Relaxed surfaces of RhNi3As4Se4 (P1)

Miller indices refer to the conventional cell with roughly a = 5.9 Å, b = 5.9 Å, c = 5.9 Å, alpha = 90.0°, beta = 90.0°, gamma = 90.0°. A slab's termination, or an adsorbate's site, needn't be the most stable one. Unless it was free, the lattice is the bulk crystal's, which may come from another functional.

A (100) slab (8 As, 6 Ni, 2 Rh and 8 Se atoms), relaxed in RPBE with the first 12 atoms held:
24
Lattice="5.9552 0 0 -0.0413 5.9651 0 0 0 24.7461" pbc="T T F"
Se 3.943 3.763 5.931
Se 0.964 5.177 5.903
Ni 0.158 3.027 6.764
Ni 3.105 5.925 6.762
As 5.419 0.71 7.231
As 2.407 2.27 7.24
As 5.197 3.681 8.872
As 2.239 5.237 8.864
Ni 2.967 3.007 9.589
Rh -0.026 5.935 9.58
Se 3.659 0.727 10.338
Se 0.712 2.304 10.338
Se 3.655 3.695 11.878
Se 0.677 5.262 11.932
Ni 2.988 0.029 12.618
Ni -0.017 2.981 12.621
As 5.225 0.774 13.315
As 2.217 2.242 13.308
As 5.316 3.749 14.935
As 2.367 5.312 14.935
Ni 3.078 3.011 15.41
Rh 0.118 0.105 15.45
Se 3.847 0.86 16.289
Se 0.92 2.378 16.288

A (100) slab with H added as an adsorbate (16 As, 1 H, 12 Ni, 4 Rh and 16 Se atoms), relaxed in RPBE with the first 24 atoms held:
49
Lattice="5.9139 5.9651 0 -5.9965 5.9651 0 0 0 24.7461" pbc="T T F"
Se -2.013 3.763 5.931
Se -4.992 5.177 5.903
Se 0.964 5.177 5.903
Se -2.054 9.728 5.931
Ni 0.158 3.027 6.764
Ni -2.85 5.925 6.762
Ni 3.105 5.925 6.762
Ni 0.117 8.993 6.764
As -0.537 0.71 7.231
As -0.578 6.675 7.231
As -3.589 8.235 7.24
As 2.366 8.235 7.24
As -0.759 3.681 8.872
As -3.716 5.237 8.864
As 2.239 5.237 8.864
As -0.8 9.646 8.872
Ni -2.988 3.007 9.589
Ni 2.967 3.007 9.589
Rh -0.026 5.935 9.58
Rh -0.068 11.9 9.58
Se 0.712 2.304 10.338
Se -2.338 6.692 10.338
Se 3.618 6.692 10.338
Se 0.671 8.269 10.338
Se -2.31 3.711 11.881
Se 3.644 3.69 11.896
Se -5.297 5.277 11.932
Se 0.671 5.268 11.947
Ni -0.041 2.986 12.604
Ni -3.023 5.994 12.628
Ni 2.961 6.011 12.614
Ni -0.066 8.953 12.644
As -0.736 0.782 13.313
As 2.191 2.24 13.323
As -0.792 6.74 13.33
As 2.171 8.22 13.319
As -0.644 3.721 14.935
As 2.383 5.305 14.946
As -3.596 5.297 14.962
As -0.672 9.702 15
Ni -2.88 2.979 15.424
Rh 0.073 6.047 15.444
Ni -2.923 8.958 15.422
Rh -5.86 6.027 15.56
Se 0.902 2.372 16.305
Se -2.143 6.812 16.295
Se 0.889 8.29 16.299
Se 3.778 6.777 16.36
H -5.451 5.457 16.997

A (100) slab with H added as an adsorbate (16 As, 1 H, 12 Ni, 4 Rh and 16 Se atoms), relaxed in RPBE with the first 24 atoms held:
49
Lattice="5.9139 5.9651 0 -5.9965 5.9651 0 0 0 24.7461" pbc="T T F"
Se 0.94 2.382 5.915
Se -2.127 6.829 5.919
Se 3.829 6.829 5.919
Se 0.899 8.347 5.915
Ni -2.85 3.02 6.788
Rh -5.857 6.069 6.763
Rh 0.099 6.069 6.763
Ni -2.892 8.985 6.788
As -0.614 3.747 7.281
As -3.564 5.319 7.28
As 2.391 5.319 7.28
As -0.655 9.712 7.281
As -0.711 0.751 8.9
As 2.242 2.264 8.871
As -0.753 6.716 8.9
As 2.201 8.23 8.871
Ni 0.002 2.977 9.599
Ni -2.992 6 9.603
Ni 2.963 6 9.603
Ni -0.039 8.942 9.599
Se -2.285 3.707 10.338
Se 3.67 3.707 10.338
Se -5.26 5.254 10.303
Se 0.695 5.254 10.303
Se 0.693 2.296 11.903
Se -2.355 6.675 11.914
Se 3.59 6.666 11.912
Se 0.653 8.269 11.912
Ni -2.99 3.017 12.498
Ni 2.936 2.983 12.639
Rh -0.041 5.907 12.671
Rh -0.098 11.869 12.666
As -0.812 3.676 13.325
As -3.748 5.169 13.314
As 2.214 5.196 13.379
As -0.827 9.623 13.368
H 2.566 8.449 14.059
As -0.675 6.579 15.021
As 5.255 6.574 15.017
As -3.703 8.128 15
Ni 0.026 2.917 15.465
Ni -2.964 5.792 15.475
Ni 3.006 5.756 15.577
As 2.191 8.016 15.629
Ni -0.029 8.895 15.564
Se -5.119 5.103 16.336
Se -2.069 3.72 16.418
Se 0.846 5.037 16.352
Se -2.201 9.555 16.382

A (100) slab with S added as an adsorbate (16 As, 12 Ni, 4 Rh, 1 S and 16 Se atoms), relaxed in RPBE with the first 24 atoms held:
49
Lattice="5.9139 5.9651 0 -5.9965 5.9651 0 0 0 24.7461" pbc="T T F"
Se 0.94 2.382 5.915
Se -2.127 6.829 5.919
Se 3.829 6.829 5.919
Se 0.899 8.347 5.915
Ni -2.85 3.02 6.788
Rh -5.857 6.069 6.763
Rh 0.099 6.069 6.763
Ni -2.892 8.985 6.788
As -0.614 3.747 7.281
As -3.564 5.319 7.28
As 2.391 5.319 7.28
As -0.655 9.712 7.281
As -0.711 0.751 8.9
As 2.242 2.264 8.871
As -0.753 6.716 8.9
As 2.201 8.23 8.871
Ni 0.002 2.977 9.599
Ni -2.992 6 9.603
Ni 2.963 6 9.603
Ni -0.039 8.942 9.599
Se -2.285 3.707 10.338
Se 3.67 3.707 10.338
Se -5.26 5.254 10.303
Se 0.695 5.254 10.303
Se -2.383 6.678 11.924
Se 3.567 6.665 11.922
Se 0.646 8.263 11.917
Se 0.693 2.302 11.952
Ni 2.936 3.025 12.481
Rh -0.068 5.922 12.662
Ni 2.898 8.955 12.667
Rh -0.11 11.877 12.656
As 2.18 5.134 13.325
As -0.909 9.647 13.292
As -0.771 3.671 13.408
As -3.765 5.216 13.374
As 5.244 6.593 14.967
As -0.728 6.656 14.971
As 2.241 8.202 14.99
Ni -0.043 8.966 15.428
Ni 2.967 5.873 15.461
Ni -0.041 2.986 15.624
Ni -2.955 5.807 15.551
As -3.766 8.051 15.789
Se 0.79 5.279 16.332
Se -2.228 3.657 16.421
Se -5.13 5.108 16.353
Se -2.066 9.816 16.407
S 0.914 2.225 17.563

A (100) slab with S added as an adsorbate (16 As, 12 Ni, 4 Rh, 1 S and 16 Se atoms), relaxed in RPBE with the first 24 atoms held:
49
Lattice="5.9139 5.9651 0 -5.9965 5.9651 0 0 0 24.7461" pbc="T T F"
Se -2.013 3.763 5.931
Se -4.992 5.177 5.903
Se 0.964 5.177 5.903
Se -2.054 9.728 5.931
Ni 0.158 3.027 6.764
Ni -2.85 5.925 6.762
Ni 3.105 5.925 6.762
Ni 0.117 8.993 6.764
As -0.537 0.71 7.231
As -0.578 6.675 7.231
As -3.589 8.235 7.24
As 2.366 8.235 7.24
As -0.759 3.681 8.872
As -3.716 5.237 8.864
As 2.239 5.237 8.864
As -0.8 9.646 8.872
Ni -2.988 3.007 9.589
Ni 2.967 3.007 9.589
Rh -0.026 5.935 9.58
Rh -0.068 11.9 9.58
Se 0.712 2.304 10.338
Se -2.338 6.692 10.338
Se 3.618 6.692 10.338
Se 0.671 8.269 10.338
Se -2.338 3.699 11.93
Se 3.613 3.67 11.921
Se 0.646 5.248 11.955
Se 0.616 11.224 11.977
Ni -3.036 6.016 12.495
Ni -0.07 2.945 12.632
Ni 2.93 5.988 12.637
Ni -0.088 8.924 12.649
As -0.856 6.716 13.308
As -3.839 8.115 13.308
As 5.169 6.69 13.394
As 2.146 8.204 13.367
As -0.765 3.661 14.931
As 2.279 5.237 14.924
As -0.749 9.635 14.978
Rh -0.045 5.981 15.424
Ni -3.012 8.891 15.416
Ni 2.965 8.807 15.536
Rh -0.02 0.032 15.625
As -3.745 5.07 15.922
Se 0.796 2.369 16.303
Se 0.791 8.17 16.338
Se 3.64 6.654 16.411
Se -2.12 6.89 16.444
S -5.04 5.173 17.712

A (100) slab with S added as an adsorbate (16 As, 12 Ni, 4 Rh, 1 S and 16 Se atoms), relaxed in RPBE with the first 24 atoms held:
49
Lattice="5.9139 5.9651 0 -5.9965 5.9651 0 0 0 24.7461" pbc="T T F"
Se 0.94 2.382 5.915
Se -2.127 6.829 5.919
Se 3.829 6.829 5.919
Se 0.899 8.347 5.915
Ni -2.85 3.02 6.788
Rh -5.857 6.069 6.763
Rh 0.099 6.069 6.763
Ni -2.892 8.985 6.788
As -0.614 3.747 7.281
As -3.564 5.319 7.28
As 2.391 5.319 7.28
As -0.655 9.712 7.281
As -0.711 0.751 8.9
As 2.242 2.264 8.871
As -0.753 6.716 8.9
As 2.201 8.23 8.871
Ni 0.002 2.977 9.599
Ni -2.992 6 9.603
Ni 2.963 6 9.603
Ni -0.039 8.942 9.599
Se -2.285 3.707 10.338
Se 3.67 3.707 10.338
Se -5.26 5.254 10.303
Se 0.695 5.254 10.303
Se 0.709 2.326 11.892
Se -2.331 6.699 11.902
Se 3.596 6.682 11.888
Se 0.675 8.271 11.884
Ni -2.991 3.028 12.615
Ni 2.952 3.021 12.618
Rh -0.074 11.908 12.618
Rh -0.012 5.933 12.706
As -3.727 5.249 13.333
As -0.828 9.684 13.29
As -0.764 3.677 13.364
As 2.241 5.231 13.397
As -0.588 0.712 14.923
As 2.316 8.342 14.923
As -0.637 6.791 14.991
As -3.652 8.305 14.961
Ni 0.041 9.09 15.415
Ni 0.04 2.962 15.495
Ni -2.883 5.983 15.451
Ni 3.085 6.068 15.46
Se -2.084 3.819 16.282
Se -5.041 5.233 16.302
Se -2.123 9.827 16.28
Se 1.072 6.039 16.76
S 0.79 3.891 17.38

A (100) slab (16 As, 12 Ni, 4 Rh and 16 Se atoms), relaxed in RPBE with the first 24 atoms held:
48
Lattice="5.9139 5.9651 0 -5.9965 5.9651 0 0 0 24.7461" pbc="T T F"
Se 0.94 2.382 5.915
Se -2.127 6.829 5.919
Se 3.829 6.829 5.919
Se 0.899 8.347 5.915
Ni -2.85 3.02 6.788
Rh -5.857 6.069 6.763
Rh 0.099 6.069 6.763
Ni -2.892 8.985 6.788
As -0.614 3.747 7.281
As -3.564 5.319 7.28
As 2.391 5.319 7.28
As -0.655 9.712 7.281
As -0.711 0.751 8.9
As 2.242 2.264 8.871
As -0.753 6.716 8.9
As 2.201 8.23 8.871
Ni 0.002 2.977 9.599
Ni -2.992 6 9.603
Ni 2.963 6 9.603
Ni -0.039 8.942 9.599
Se -2.285 3.707 10.338
Se 3.67 3.707 10.338
Se -5.26 5.254 10.303
Se 0.695 5.254 10.303
Se 0.719 2.314 11.89
Se -2.335 6.683 11.891
Se 3.62 6.684 11.89
Se 0.676 8.28 11.887
Ni -2.991 3.003 12.625
Ni 2.965 3.003 12.635
Rh -0.022 5.935 12.657
Rh -0.065 11.899 12.657
As -0.763 3.698 13.319
As -3.716 5.215 13.337
As 2.239 5.216 13.337
As -0.802 9.662 13.322
As -0.543 0.706 14.999
As -0.586 6.67 15
As -3.597 8.226 14.985
As 2.356 8.225 14.974
Ni 0.143 3.025 15.446
Ni 3.095 5.911 15.448
Ni 0.106 8.989 15.444
Ni -2.859 5.908 15.451
Se -2.02 3.75 16.277
Se -4.996 5.169 16.314
Se 0.958 5.17 16.314
Se -2.058 9.72 16.283
